Relaxed point defects in HfZrC2 (P4/mmm)

Each is one defect in a periodic cell, named by the atoms that it adds and removes. Nearby atoms may have rearranged, and its site needn't be the most stable one. Unless it was free, the lattice is the bulk crystal's, which may come from another functional.

Mg in place of one Zr atom (C32Hf16MgZr15), relaxed in r2SCAN:
64
Lattice="0 0 9.3524 -6.6128 -6.6128 -4.6762 6.6128 -6.6128 4.6762" pbc="T T T"
Hf -6.597 -6.599 -4.655
Zr -4.956 -8.24 -2.337
Mg -4.956 -4.957 -2.337
C -1.642 -11.57 0.008
Hf -3.3 -9.915 0.001
Hf 0.016 -9.929 0.021
C -4.956 -8.257 -0.005
C -1.649 -8.264 0.001
Hf -6.597 -6.599 -0.018
Hf -3.314 -6.599 -0.018
Hf 0.002 -6.613 0.001
C -4.956 -4.957 0.04
C -1.656 -4.957 -0.005
Hf -3.314 -3.316 -0.018
Hf 0.002 -3.302 0.001
C -1.649 -1.651 0.001
Zr -1.625 -11.57 2.339
C -3.307 -9.915 2.339
C -0.03 -9.882 2.34
Zr -4.956 -8.264 2.339
Zr -1.65 -8.263 2.34
Zr 1.657 -8.288 2.339
C -6.608 -6.61 2.34
C -3.303 -6.61 2.34
C 0.001 -6.607 2.34
Zr -4.956 -4.957 2.339
Zr -1.65 -4.957 2.339
Zr 1.657 -4.957 2.34
C -3.303 -3.305 2.34
C 0.001 -3.308 2.34
Zr -1.65 -1.652 2.34
C -0.03 -0.032 2.34
C -4.955 -4.957 4.638
C -1.642 -11.57 4.671
Hf -3.301 -9.915 4.678
Hf 0.016 -9.929 4.658
C -4.956 -8.256 4.684
C -1.649 -8.264 4.678
C 1.657 -8.271 4.671
Hf -3.314 -6.599 4.697
Hf 0.002 -6.613 4.678
Hf 3.312 -6.613 4.678
C -1.656 -4.957 4.684
C 1.657 -4.957 4.678
Hf -3.314 -3.316 4.697
Hf 0.002 -3.302 4.678
C -1.649 -1.651 4.678
Zr -1.649 -11.57 7.016
C -3.3 -9.921 7.016
C 0.005 -9.918 7.016
Zr -1.648 -8.265 7.016
Zr 1.657 -8.264 7.016
C -3.268 -6.645 7.016
C 0.008 -6.613 7.016
C 3.306 -6.613 7.016
Zr -1.673 -4.957 7.016
Zr 1.657 -4.957 7.016
C -3.268 -3.27 7.016
C 0.008 -3.302 7.016
Zr -1.648 -1.65 7.016
C 1.657 -8.271 9.36
Hf 3.312 -6.613 9.354
C 1.657 -4.957 9.354
C 3.313 -6.606 11.692

Mg in place of one C atom (C31Hf16MgZr16), relaxed in r2SCAN:
64
Lattice="0 0 9.3524 -6.6128 -6.6128 -4.6762 6.6128 -6.6128 4.6762" pbc="T T T"
C -3.311 -6.613 -2.338
Zr -4.799 -4.799 -2.338
Hf 0 -9.924 0.013
C -1.65 -8.263 0
Hf -3.311 -6.613 -0.013
Hf 0 -6.613 0
C -4.96 -4.96 -0.001
C -1.65 -4.962 0
Hf -3.306 -3.306 0
Hf 0 -3.302 0.013
C -1.653 -1.653 0.001
C 0 -9.924 2.338
Zr -1.653 -8.231 2.338
Zr 1.653 -8.231 2.338
C -3.298 -6.613 2.338
C 0 -6.613 2.338
C 3.298 -6.613 2.338
Zr -1.653 -4.995 2.338
Zr 1.653 -4.995 2.338
Zr -4.942 -4.942 2.338
C -3.321 -3.321 2.338
C 0 -3.302 2.338
Zr -1.814 -1.814 2.338
Zr 1.814 -1.814 2.338
Mg 0 0 2.338
Hf 0 -9.924 4.663
C -1.65 -8.263 4.676
C 1.65 -8.263 4.676
Hf -3.311 -6.613 4.689
Hf 0 -6.613 4.676
Hf 3.311 -6.613 4.689
C -4.96 -4.96 4.677
C -1.65 -4.962 4.676
C 1.65 -4.962 4.676
C 4.96 -4.96 4.677
Hf -3.306 -3.306 4.676
Hf 0 -3.302 4.663
Hf 3.306 -3.306 4.676
C -1.653 -1.653 4.675
C 1.653 -1.653 4.675
Hf 0 0 4.899
C 0 -9.911 7.014
Zr -1.618 -8.266 7.014
Zr 1.618 -8.266 7.014
C 0 -6.613 7.014
C 3.311 -6.613 7.014
Zr -1.618 -4.96 7.014
Zr 1.618 -4.96 7.014
Zr 4.799 -4.799 7.014
C -3.292 -3.292 7.014
C 0 -3.315 7.014
C 3.292 -3.292 7.014
Zr -1.671 -1.671 7.014
Zr 1.671 -1.671 7.014
C 0 0 7.014
Hf 0 0 9.13
Hf 3.311 -6.613 9.339
C 1.65 -8.263 9.352
C 1.65 -4.962 9.352
C 4.96 -4.96 9.351
Hf 3.306 -3.306 9.352
C 1.653 -1.653 9.354
Zr 4.942 -4.942 11.69
C 3.321 -3.321 11.69

Ru in place of one Hf atom (C32Hf15RuZr16, net moment 1.9 μB), relaxed in r2SCAN:
64
Lattice="0 0 9.3524 -6.6128 -6.6128 -4.6762 6.6128 -6.6128 4.6762" pbc="T T T"
Zr -4.969 -4.969 -2.352
C -3.322 -6.613 -2.347
C -3.306 -3.306 -2.338
Hf 0 -9.944 0
C -1.655 -8.265 0
Hf -3.304 -6.613 0
Hf 0 -6.613 0
C -4.955 -4.955 0
C -1.655 -4.96 0
Hf -3.299 -3.299 0
Hf 0 -3.282 0
C -1.643 -1.643 0
Ru 0 0 0
C 0 -9.934 2.329
Zr -1.653 -8.266 2.338
Zr 1.653 -8.266 2.338
C -3.322 -6.613 2.347
C 0 -6.613 2.338
Zr -1.653 -4.959 2.338
Zr 1.653 -4.959 2.338
C -3.306 -3.306 2.338
C 0 -3.291 2.329
C 3.306 -3.306 2.338
Zr -1.644 -1.644 2.324
Zr 1.644 -1.644 2.324
C 0 0 2.329
Zr -4.969 -4.969 2.352
Hf 0 -9.917 4.676
C -1.653 -8.267 4.676
C 1.653 -8.267 4.676
Hf -3.331 -6.613 4.676
Hf 0 -6.613 4.676
Hf 3.331 -6.613 4.676
C -4.969 -4.969 4.676
C -1.653 -4.958 4.676
C 1.653 -4.958 4.676
C 4.969 -4.969 4.676
Hf -3.313 -3.313 4.676
Hf 0 -3.309 4.676
Hf 3.313 -3.313 4.676
C -1.658 -1.658 4.676
C 1.658 -1.658 4.676
Hf 0 0 4.676
C 0 -9.934 7.023
Zr -1.653 -8.266 7.014
Zr 1.653 -8.266 7.014
C 0 -6.613 7.014
C 3.322 -6.613 7.005
Zr -1.653 -4.959 7.014
Zr 1.653 -4.959 7.014
Zr 4.969 -4.969 7.001
C 0 -3.291 7.023
C 3.306 -3.306 7.014
Zr -1.644 -1.644 7.028
Zr 1.644 -1.644 7.028
C 0 0 7.023
C 1.655 -8.265 9.352
Hf 3.304 -6.613 9.352
C 1.655 -4.96 9.352
C 4.955 -4.955 9.352
Hf 3.299 -3.299 9.352
C 1.643 -1.643 9.352
C 3.322 -6.613 11.699
Zr 4.969 -4.969 11.704

Ru in place of one Zr atom (C32Hf16RuZr15, net moment 2 μB), relaxed in r2SCAN:
64
Lattice="0 0 9.3524 -6.6128 -6.6128 -4.6762 6.6128 -6.6128 4.6762" pbc="T T T"
Hf -6.602 -6.602 -4.666
C -3.306 -9.918 -2.338
Zr -4.96 -8.236 -2.338
C -6.589 -6.589 -2.338
C -3.33 -6.589 -2.338
Ru -4.96 -4.96 -2.338
C -3.33 -3.33 -2.338
C -1.637 -11.572 0.008
Hf -3.305 -9.918 0
Hf 0.011 -9.93 0.011
C -1.653 -8.266 0
C -4.96 -8.249 -0.008
Hf -6.602 -6.602 -0.011
Hf -3.317 -6.602 -0.011
Hf -0.001 -6.614 0
C -4.96 -4.96 -0.022
C -1.67 -4.96 -0.008
Hf -3.317 -3.317 -0.011
Hf -0.001 -3.305 0
C -1.653 -1.653 0
Zr -1.623 -11.572 2.338
C -3.305 -9.919 2.338
C 0.024 -9.943 2.338
Zr -1.64 -8.279 2.338
Zr 1.653 -8.296 2.338
C -3.301 -6.618 2.338
C 0 -6.614 2.338
C 3.307 -6.614 2.338
Zr -4.96 -4.96 2.338
Zr -1.65 -4.96 2.338
Zr 1.653 -4.96 2.338
C -3.301 -3.301 2.338
C 0 -3.305 2.338
Zr -1.64 -1.64 2.338
C -1.637 -11.572 4.669
Hf -3.305 -9.918 4.676
Hf 0.011 -9.93 4.666
C -1.653 -8.266 4.676
C 1.653 -8.282 4.669
C -4.96 -8.249 4.684
Hf -3.317 -6.602 4.687
Hf -0.001 -6.614 4.676
Hf 3.307 -6.614 4.676
C -4.96 -4.96 4.699
C -1.67 -4.96 4.684
C 1.653 -4.96 4.676
Hf -3.317 -3.317 4.687
Hf -0.001 -3.305 4.676
C -1.653 -1.653 4.676
C -0.005 -9.914 7.014
Zr -1.666 -8.253 7.014
Zr 1.653 -8.263 7.014
C -0.002 -6.613 7.014
C 3.308 -6.613 7.014
Zr -1.684 -4.96 7.014
Zr 1.653 -4.96 7.014
C -0.002 -3.306 7.014
Zr -1.666 -1.666 7.014
Zr 1.653 -1.657 7.014
C -0.005 -0.005 7.014
C 1.653 -8.282 9.36
Hf 3.307 -6.614 9.352
C 1.653 -4.96 9.352
Zr 4.956 -4.96 11.69

Ru in place of one C atom (C31Hf16RuZr16), relaxed in r2SCAN:
64
Lattice="0 0 9.3524 -6.6128 -6.6128 -4.6762 6.6128 -6.6128 4.6762" pbc="T T T"
Hf -0.018 -9.895 0
C -1.649 -8.273 -0.015
Hf -3.298 -6.621 0.017
C -1.668 -4.957 -0.01
Hf -0.018 -0.02 0
C -4.953 -4.957 0.082
Zr -1.63 -8.294 2.299
Zr 1.656 -8.258 2.33
C -3.282 -6.66 2.304
C 0.001 -6.613 2.325
C 3.303 -6.602 2.339
Zr -1.647 -4.957 2.327
Zr 1.641 -4.957 2.334
C 0.001 -3.301 2.325
C 3.303 -3.313 2.339
Zr 1.656 -1.656 2.33
C -0.024 -9.908 2.384
Zr -4.953 -4.957 2.377
Zr 1.527 -11.57 2.602
Hf -3.182 -6.871 4.574
C -1.68 -4.957 4.641
Hf -0.013 -9.906 4.724
Hf 3.314 -9.906 4.693
C -1.615 -8.32 4.669
C 1.65 -8.253 4.678
C 4.964 -8.255 4.661
Hf 0.018 -6.613 4.662
Hf 3.301 -6.602 4.666
C 1.634 -4.957 4.665
C 4.943 -4.957 4.678
Hf 0.018 -3.301 4.662
Hf 3.301 -3.312 4.666
C 1.65 -1.661 4.678
Ru -4.583 -4.957 4.959
C -0.006 -9.907 7.019
C 3.331 -9.868 6.981
Zr -1.651 -8.273 7.023
Zr 1.648 -8.228 6.996
Zr 4.983 -8.233 6.975
C -3.334 -6.621 6.989
C -0.014 -6.606 6.999
C 3.303 -6.591 7
Zr -1.721 -4.957 6.958
Zr 1.628 -4.957 6.996
Zr 4.929 -4.957 7.02
C -0.014 -3.309 6.999
C 3.303 -3.324 7
Zr 1.648 -1.687 6.996
C -0.006 -0.008 7.019
C 6.589 -6.619 7.06
Hf 3.431 -9.657 9.25
C 1.664 -8.204 9.334
C 4.998 -8.208 9.345
Hf -0.01 -6.595 9.334
Hf 3.294 -6.558 9.349
C 1.641 -4.957 9.342
Hf 3.294 -3.356 9.349
Hf -0.01 -3.319 9.334
C 1.664 -1.711 9.334
Hf 6.6 -6.622 9.4
C 4.951 -4.957 9.37
C 3.279 -9.906 11.665
Zr 4.962 -8.254 11.699
Zr 4.949 -4.957 11.704

Sc in place of one Hf atom (C32Hf15ScZr16), relaxed in r2SCAN:
64
Lattice="0 0 9.3524 -6.6128 -6.6128 -4.6762 6.6128 -6.6128 4.6762" pbc="T T T"
Zr -4.959 -8.26 -2.343
C -6.609 -6.611 -2.312
Zr -4.959 -4.961 -2.343
C -1.67 -11.55 0.001
Hf -3.305 -9.915 0.001
C -4.955 -8.265 0.001
C -1.65 -8.261 0.001
Hf -6.609 -6.611 0.002
Hf -3.303 -6.611 0.001
C -4.955 -4.957 0.001
C -1.65 -4.961 0.001
Hf -3.305 -3.307 0.001
C -1.67 -1.671 0.001
Zr -1.646 -11.574 2.333
C -3.302 -9.917 2.339
C 0.004 -9.918 2.337
Zr -4.959 -8.26 2.347
Zr -1.65 -8.264 2.339
Zr 1.658 -8.264 2.339
C -6.609 -6.611 2.314
C -3.303 -6.61 2.341
C 0.004 -6.611 2.34
C 3.311 -6.61 2.341
Zr -4.959 -4.961 2.347
Zr -1.65 -4.957 2.34
Zr 1.658 -4.957 2.339
C -3.302 -3.304 2.339
C 0.004 -3.303 2.338
Zr -1.646 -1.647 2.333
C -1.65 -11.57 4.678
Hf -3.3 -9.919 4.678
Hf 0.004 -9.918 4.678
C -4.936 -8.285 4.678
C -1.646 -8.265 4.678
C 1.654 -8.265 4.678
Sc -6.609 -6.611 4.678
Hf -3.311 -6.61 4.678
Hf 0.004 -6.611 4.678
Hf 3.32 -6.61 4.678
C -1.646 -4.957 4.678
C 1.654 -4.957 4.678
C -4.936 -4.937 4.677
Hf -3.3 -3.302 4.678
Hf 0.004 -3.303 4.678
C -1.65 -1.652 4.678
Zr -1.646 -11.574 7.023
C -3.302 -9.917 7.016
C 0.004 -9.918 7.018
Zr -1.65 -8.264 7.016
Zr 1.658 -8.264 7.016
C -3.303 -6.61 7.014
C 0.004 -6.611 7.016
C 3.311 -6.61 7.014
Zr -1.65 -4.957 7.016
Zr 1.658 -4.957 7.016
C -3.302 -3.304 7.016
C 0.004 -3.303 7.018
Zr -1.646 -1.647 7.023
Hf 0.004 -9.926 9.354
C 1.658 -8.261 9.354
Hf 0.004 -6.61 9.354
Hf 3.311 -6.61 9.354
C 1.658 -4.961 9.354
Hf 0.004 -3.295 9.354

Sc in place of one Zr atom (C32Hf16ScZr15), relaxed in r2SCAN:
64
Lattice="0 0 9.3524 -6.6128 -6.6128 -4.6762 6.6128 -6.6128 4.6762" pbc="T T T"
Hf -6.602 -6.604 -4.666
Zr -4.956 -8.252 -2.337
Sc -4.956 -4.957 -2.337
C -1.648 -11.57 0.003
Hf -3.301 -9.916 0.001
Hf 0.01 -9.923 0.011
C -4.956 -8.262 0
C -1.649 -8.264 0.001
Hf -6.603 -6.604 -0.007
Hf -3.309 -6.604 -0.007
Hf 0.002 -6.612 0.001
C -4.956 -4.957 0.009
C -1.651 -4.957 0
Hf -3.309 -3.311 -0.008
Hf 0.002 -3.303 0.001
C -1.649 -1.651 0.001
Zr -1.638 -11.57 2.34
C -3.304 -9.916 2.339
C -0.005 -9.909 2.339
Zr -4.955 -8.262 2.34
Zr -1.649 -8.264 2.34
Zr 1.657 -8.275 2.34
C -6.609 -6.61 2.339
C -3.303 -6.61 2.339
C 0.003 -6.609 2.34
Zr -4.956 -4.957 2.34
Zr -1.651 -4.957 2.34
Zr 1.657 -4.957 2.339
C -3.303 -3.304 2.339
C 0.003 -3.306 2.339
Zr -1.65 -1.651 2.34
C -0.005 -0.006 2.339
C -1.648 -11.57 4.676
Hf -3.301 -9.915 4.678
Hf 0.01 -9.923 4.669
C -4.956 -8.262 4.679
C -1.649 -8.264 4.678
C 1.657 -8.265 4.676
Hf -3.309 -6.604 4.687
Hf 0.002 -6.612 4.678
Hf 3.312 -6.612 4.678
C -4.956 -4.957 4.67
C -1.651 -4.957 4.679
C 1.657 -4.957 4.678
Hf -3.309 -3.311 4.687
Hf 0.002 -3.303 4.678
C -1.649 -1.651 4.678
Zr -1.647 -11.57 7.016
C -3.302 -9.918 7.016
C 0.004 -9.917 7.016
Zr -1.649 -8.264 7.016
Zr 1.657 -8.266 7.016
C -3.294 -6.619 7.016
C 0.005 -6.611 7.016
C 3.309 -6.611 7.016
Zr -1.661 -4.957 7.016
Zr 1.657 -4.957 7.016
C -3.294 -3.296 7.016
C 0.005 -3.304 7.016
Zr -1.649 -1.651 7.016
C 1.657 -8.265 9.356
Hf 3.312 -6.612 9.354
C 1.657 -4.957 9.354
C 3.311 -6.609 11.692

Sc in place of one C atom (C31Hf16ScZr16), relaxed in r2SCAN:
64
Lattice="0 0 9.3524 -6.6128 -6.6128 -4.6762 6.6128 -6.6128 4.6762" pbc="T T T"
C -3.417 -6.61 -2.343
Sc -5.772 -6.611 -1.69
C -1.67 -8.258 -0.018
Hf -3.295 -6.611 0
C -1.67 -4.964 -0.018
Zr 1.83 -11.25 2.207
Zr 1.83 -1.971 2.207
C -0.005 -9.893 2.315
Zr -1.663 -8.248 2.328
Zr 1.633 -8.199 2.324
C -3.318 -6.611 2.326
C -0.018 -6.611 2.326
Zr -1.663 -4.973 2.328
Zr 1.633 -5.022 2.324
C -0.005 -3.328 2.315
C 3.287 -6.611 2.353
C 1.593 -11.628 4.604
Hf -0.007 -9.942 4.645
Hf -0.007 -3.279 4.645
C 1.593 -1.593 4.604
Hf 3.302 -9.9 4.68
C -1.66 -8.266 4.661
C 1.643 -8.265 4.669
C 4.952 -8.27 4.691
Hf -3.329 -6.611 4.674
Hf -0.024 -6.611 4.668
Hf 3.289 -6.611 4.689
C -1.66 -4.955 4.66
C 1.643 -4.956 4.669
C 4.952 -4.951 4.691
Hf 3.302 -3.321 4.68
Zr 1.66 -11.554 7.033
C -0.014 -9.905 7.007
C 3.313 -9.896 6.986
Zr -1.627 -8.272 6.992
Zr 1.628 -8.263 6.99
Zr 4.892 -8.321 6.998
C -0.028 -6.611 6.992
C 3.304 -6.611 7.01
Zr 1.628 -4.958 6.99
Zr -1.627 -4.949 6.992
Zr 4.892 -4.9 6.998
C -0.014 -3.316 7.007
C 3.313 -3.325 6.987
Zr 1.66 -1.668 7.033
C 1.662 -11.535 9.309
Hf -0.012 -9.895 9.331
Hf 3.323 -9.88 9.301
C 1.639 -8.246 9.33
Hf -0.014 -6.611 9.329
Hf 3.277 -6.611 9.331
C 1.639 -4.976 9.33
Hf -0.012 -3.327 9.331
Hf 3.323 -3.341 9.301
C 1.662 -1.686 9.309
C 4.941 -8.257 9.367
C 4.941 -4.964 9.367
Hf 6.448 -6.611 9.764
C 3.34 -9.85 11.665
Zr 4.926 -8.273 11.736
Zr 4.926 -4.948 11.736
C 3.34 -3.371 11.665
C 6.601 -6.611 11.816
Hf 6.601 -6.611 13.995

Nb in place of one Hf atom (C32Hf15NbZr16), relaxed in r2SCAN:
64
Lattice="0 0 9.3524 -6.6128 -6.6128 -4.6762 6.6128 -6.6128 4.6762" pbc="T T T"
C -3.311 -6.613 -2.34
Zr -4.962 -4.962 -2.341
C -3.306 -3.306 -2.338
Hf 0 -9.921 0
C -1.653 -8.269 0
Hf -3.306 -6.613 0
Hf 0 -6.613 0
C -4.96 -4.96 0
C -1.653 -4.956 0
Hf -3.306 -3.306 0
Hf 0 -3.304 0
C -1.626 -1.626 0
Nb 0 0 0
C 0 -9.923 2.336
Zr -1.653 -8.266 2.338
Zr 1.653 -8.266 2.338
C -3.311 -6.613 2.34
C 0 -6.613 2.338
Zr -4.962 -4.962 2.341
Zr -1.653 -4.96 2.338
Zr 1.653 -4.96 2.338
C -3.306 -3.306 2.338
C 0 -3.302 2.336
C 3.306 -3.306 2.338
Zr -1.651 -1.651 2.335
Zr 1.651 -1.651 2.335
C 0 0 2.302
Hf 0 -9.919 4.676
C -1.657 -8.266 4.676
C 1.657 -8.266 4.676
Hf -3.309 -6.613 4.676
Hf 0 -6.613 4.676
Hf 3.309 -6.613 4.676
C -4.986 -4.986 4.676
C -1.657 -4.96 4.676
C 1.657 -4.96 4.676
C 4.986 -4.986 4.676
Hf -3.307 -3.307 4.676
Hf 0 -3.307 4.676
Hf 3.307 -3.307 4.676
C -1.652 -1.652 4.676
C 1.652 -1.652 4.676
Hf 0 0 4.676
C 0 -9.923 7.016
Zr -1.653 -8.266 7.014
Zr 1.653 -8.266 7.014
C 0 -6.613 7.014
C 3.311 -6.613 7.012
Zr -1.653 -4.96 7.014
Zr 1.653 -4.96 7.014
Zr 4.962 -4.962 7.011
C 0 -3.302 7.016
C 3.306 -3.306 7.014
Zr -1.651 -1.651 7.017
Zr 1.651 -1.651 7.017
C 0 0 7.05
C 1.653 -8.269 9.352
Hf 3.306 -6.613 9.352
C 1.653 -4.956 9.352
C 4.96 -4.96 9.352
Hf 3.306 -3.306 9.352
C 1.626 -1.626 9.352
C 3.311 -6.613 11.692
Zr 4.962 -4.962 11.694

Nb in place of one Zr atom (C32Hf16NbZr15), relaxed in r2SCAN:
64
Lattice="0 0 9.3524 -6.6128 -6.6128 -4.6762 6.6128 -6.6128 4.6762" pbc="T T T"
Hf -6.61 -6.61 -4.673
C -3.307 -9.915 -2.338
Zr -4.96 -8.259 -2.338
C -6.576 -6.576 -2.338
C -3.343 -6.576 -2.338
Nb -4.96 -4.96 -2.338
C -3.343 -3.343 -2.338
C -1.648 -11.572 0.002
Hf 0.003 -9.922 0.003
C -4.96 -8.26 -0.002
C -1.653 -8.266 0
Hf -6.61 -6.61 -0.003
Hf -3.309 -6.61 -0.003
Hf 0 -6.613 0
C -4.96 -4.96 -0.048
C -1.659 -4.96 -0.002
Hf -3.309 -3.309 -0.003
Hf 0 -3.306 0
C -1.653 -1.653 0
Zr -1.646 -11.572 2.338
C 0.037 -9.956 2.338
C -3.302 -9.92 2.338
Zr -1.649 -8.27 2.338
Zr 1.653 -8.273 2.338
C -3.307 -6.612 2.338
C 0 -6.617 2.338
C 3.306 -6.617 2.338
Zr -4.96 -4.96 2.338
Zr -1.653 -4.96 2.338
Zr 1.653 -4.96 2.338
C -3.307 -3.307 2.338
C 0 -3.302 2.338
Zr -1.649 -1.649 2.338
C -1.648 -11.572 4.674
Hf 0.003 -9.922 4.673
C -4.96 -8.26 4.678
C -1.653 -8.266 4.676
C 1.653 -8.272 4.674
Hf -3.309 -6.61 4.679
Hf 0 -6.613 4.676
Hf 3.306 -6.613 4.676
C -4.96 -4.96 4.724
C -1.659 -4.96 4.678
C 1.653 -4.96 4.676
Hf -3.309 -3.309 4.679
Hf 0 -3.306 4.676
Hf 3.306 -3.306 4.676
C -1.653 -1.653 4.676
C 0 -9.92 7.014
Zr -1.658 -8.262 7.014
Zr 1.653 -8.266 7.014
C -0.004 -6.612 7.014
C 3.311 -6.612 7.014
Zr -1.66 -4.96 7.014
Zr 1.653 -4.96 7.014
C -0.004 -3.307 7.014
Zr -1.658 -1.658 7.014
Zr 1.653 -1.653 7.014
C 0 0 7.014
C 1.653 -8.272 9.354
Hf 3.306 -6.613 9.352
C 1.653 -4.96 9.352
Hf 3.306 -3.306 9.352
Zr 4.959 -4.96 11.69

Nb in place of one C atom (C31Hf16NbZr16), relaxed in r2SCAN:
64
Lattice="0 0 9.3524 -6.6128 -6.6128 -4.6762 6.6128 -6.6128 4.6762" pbc="T T T"
Zr -4.964 -8.243 -2.378
Hf -0.067 -9.869 -0.01
C -1.653 -8.277 -0.029
Hf -3.305 -6.624 0.014
C -1.664 -4.957 -0.017
Zr -1.632 -8.302 2.275
Zr 1.648 -8.284 2.298
C -3.294 -6.65 2.28
C -0.004 -6.615 2.316
C 3.296 -6.612 2.331
Zr -1.662 -4.957 2.324
Zr 1.631 -4.957 2.329
C -0.004 -3.3 2.316
C 3.296 -3.303 2.331
C -0.052 -9.898 2.371
Zr -4.957 -4.957 2.355
Zr 1.429 -11.57 2.751
Hf -3.113 -6.936 4.501
C 4.96 -8.251 4.647
Hf 3.281 -6.612 4.647
Hf 3.281 -3.303 4.647
Hf -0.032 -9.904 4.729
Hf 3.308 -9.904 4.69
C -1.602 -8.343 4.66
C 1.642 -8.254 4.665
Hf 6.546 -6.659 4.666
Hf 0.032 -6.623 4.652
C -1.77 -4.957 4.66
C 1.625 -4.957 4.651
C 4.954 -4.957 4.675
Hf 0.032 -3.292 4.652
C 1.642 -1.661 4.665
C 1.645 -11.57 4.837
Nb -4.177 -4.957 5.443
C -3.356 -6.556 6.918
C -3.356 -3.359 6.918
C -0.007 -9.91 7.042
C 3.319 -9.878 6.956
Zr -1.654 -8.277 7.006
Zr 1.643 -8.239 6.99
Zr 4.981 -8.226 6.951
C -0.014 -6.603 6.992
C 3.29 -6.592 6.991
C 6.561 -6.63 7.047
Zr -1.621 -4.957 7.013
Zr 1.642 -4.957 6.991
Zr 4.905 -4.957 7
C -0.014 -3.312 6.992
C 3.29 -3.323 6.991
Zr 1.643 -1.676 6.99
Hf 3.5 -9.592 9.178
C 1.655 -8.242 9.323
C 5.011 -8.185 9.336
Hf -0.005 -6.595 9.338
Hf 3.289 -6.543 9.342
C 1.638 -4.957 9.338
Hf 3.289 -3.372 9.342
Hf -0.005 -3.32 9.338
C 1.655 -1.673 9.323
Hf 6.58 -6.624 9.405
C 4.941 -4.957 9.372
Zr 4.959 -8.25 11.682
C 6.606 -6.618 11.718
Zr 4.942 -4.957 11.707

W in place of one Hf atom (C32Hf15WZr16), relaxed in r2SCAN:
64
Lattice="0 0 9.3524 -6.6128 -6.6128 -4.6762 6.6128 -6.6128 4.6762" pbc="T T T"
C -6.609 -6.611 -2.416
Zr -4.959 -8.261 -2.341
C -3.311 -6.611 -2.341
Zr -4.959 -4.961 -2.341
C -1.594 -11.626 0.001
Hf -3.298 -9.922 0.001
C -4.957 -8.263 0.001
C -1.649 -8.27 0.001
Hf -6.609 -6.611 0.001
Hf -3.302 -6.611 0.001
C -4.957 -4.958 0.001
C -1.649 -4.952 0.001
Hf -3.298 -3.299 0.001
C -1.594 -1.596 0.001
Zr -1.646 -11.573 2.335
C -3.303 -9.917 2.34
C 0.004 -9.926 2.336
Zr -4.959 -8.261 2.344
Zr -1.649 -8.263 2.34
Zr 1.656 -8.263 2.34
C -3.311 -6.611 2.343
C 0.004 -6.611 2.34
Zr -4.959 -4.961 2.343
Zr -1.649 -4.958 2.339
Zr 1.656 -4.958 2.339
C -3.302 -3.304 2.34
C 0.004 -3.295 2.336
Zr -1.646 -1.648 2.335
C -6.609 -6.611 2.418
C -1.648 -11.571 4.678
Hf -3.307 -9.912 4.678
Hf 0.004 -9.916 4.678
C -1.655 -8.263 4.678
C 1.663 -8.263 4.678
C -5.011 -8.208 4.678
W -6.608 -6.611 4.678
Hf -3.308 -6.611 4.678
Hf 0.004 -6.611 4.678
Hf 3.315 -6.611 4.678
C -5.011 -5.013 4.678
C -1.655 -4.958 4.678
C 1.663 -4.958 4.678
Hf -3.307 -3.309 4.678
Hf 0.004 -3.305 4.678
C -1.648 -1.65 4.678
Zr -1.646 -11.573 7.02
C -3.303 -9.917 7.016
C 0.004 -9.926 7.02
Zr -1.649 -8.263 7.016
Zr 1.656 -8.263 7.016
C 0.004 -6.611 7.016
C 3.319 -6.611 7.012
Zr -1.649 -4.958 7.016
Zr 1.656 -4.958 7.016
C -3.302 -3.304 7.016
C 0.004 -3.295 7.02
Zr -1.646 -1.648 7.02
Hf 0.004 -9.922 9.354
C 1.656 -8.27 9.354
Hf 0.004 -6.611 9.354
Hf 3.309 -6.611 9.354
C 1.656 -4.952 9.354
Hf 0.004 -3.299 9.354
C 3.319 -6.611 11.696

W in place of one Zr atom (C32Hf16WZr15), relaxed in r2SCAN:
64
Lattice="0 0 9.3524 -6.6128 -6.6128 -4.6762 6.6128 -6.6128 4.6762" pbc="T T T"
Hf -6.609 -6.609 -4.674
C -3.308 -9.913 -2.338
Zr -4.96 -8.254 -2.338
C -6.548 -6.548 -2.338
C -3.371 -6.548 -2.338
W -4.96 -4.96 -2.338
C -3.371 -3.371 -2.338
C -4.96 -4.96 -0.088
C -1.642 -11.572 0.004
Hf 0.004 -9.923 0.002
C -4.96 -8.255 -0.004
C -1.653 -8.266 0
Hf -6.609 -6.609 -0.002
Hf -3.31 -6.609 -0.002
Hf 0.001 -6.612 0
C -1.664 -4.96 -0.004
Hf -3.31 -3.31 -0.002
Hf 0.001 -3.307 0
C -1.653 -1.653 0
Zr -1.641 -11.572 2.338
C 0.065 -9.984 2.338
C -3.3 -9.921 2.338
Zr -1.642 -8.277 2.338
Zr 1.653 -8.278 2.338
C -3.307 -6.613 2.338
C 0.002 -6.619 2.338
C 3.305 -6.619 2.338
Zr -4.96 -4.96 2.338
Zr -1.651 -4.96 2.338
Zr 1.653 -4.96 2.338
C -3.307 -3.307 2.338
C 0.002 -3.3 2.338
Zr -1.642 -1.642 2.338
C -1.642 -11.572 4.672
Hf 0.004 -9.923 4.674
C -4.96 -8.255 4.68
C -1.653 -8.266 4.676
C 1.653 -8.277 4.672
Hf -3.31 -6.609 4.678
Hf 0.001 -6.612 4.676
Hf 3.305 -6.612 4.676
C -1.664 -4.96 4.68
C 1.653 -4.96 4.676
Hf -3.31 -3.31 4.678
Hf 0.001 -3.307 4.676
Hf 3.305 -3.307 4.676
C -1.653 -1.653 4.676
C -4.96 -4.96 4.764
C 0 -9.919 7.014
Zr -1.664 -8.255 7.014
Zr 1.653 -8.264 7.014
C -0.007 -6.611 7.014
C 3.313 -6.611 7.014
Zr -1.665 -4.96 7.014
Zr 1.653 -4.96 7.014
C -0.007 -3.308 7.014
Zr -1.664 -1.664 7.014
Zr 1.653 -1.655 7.014
C 0 0 7.014
C 1.653 -8.277 9.356
Hf 3.305 -6.612 9.352
C 1.653 -4.96 9.352
Hf 3.305 -3.307 9.352
Zr 4.958 -4.96 11.69
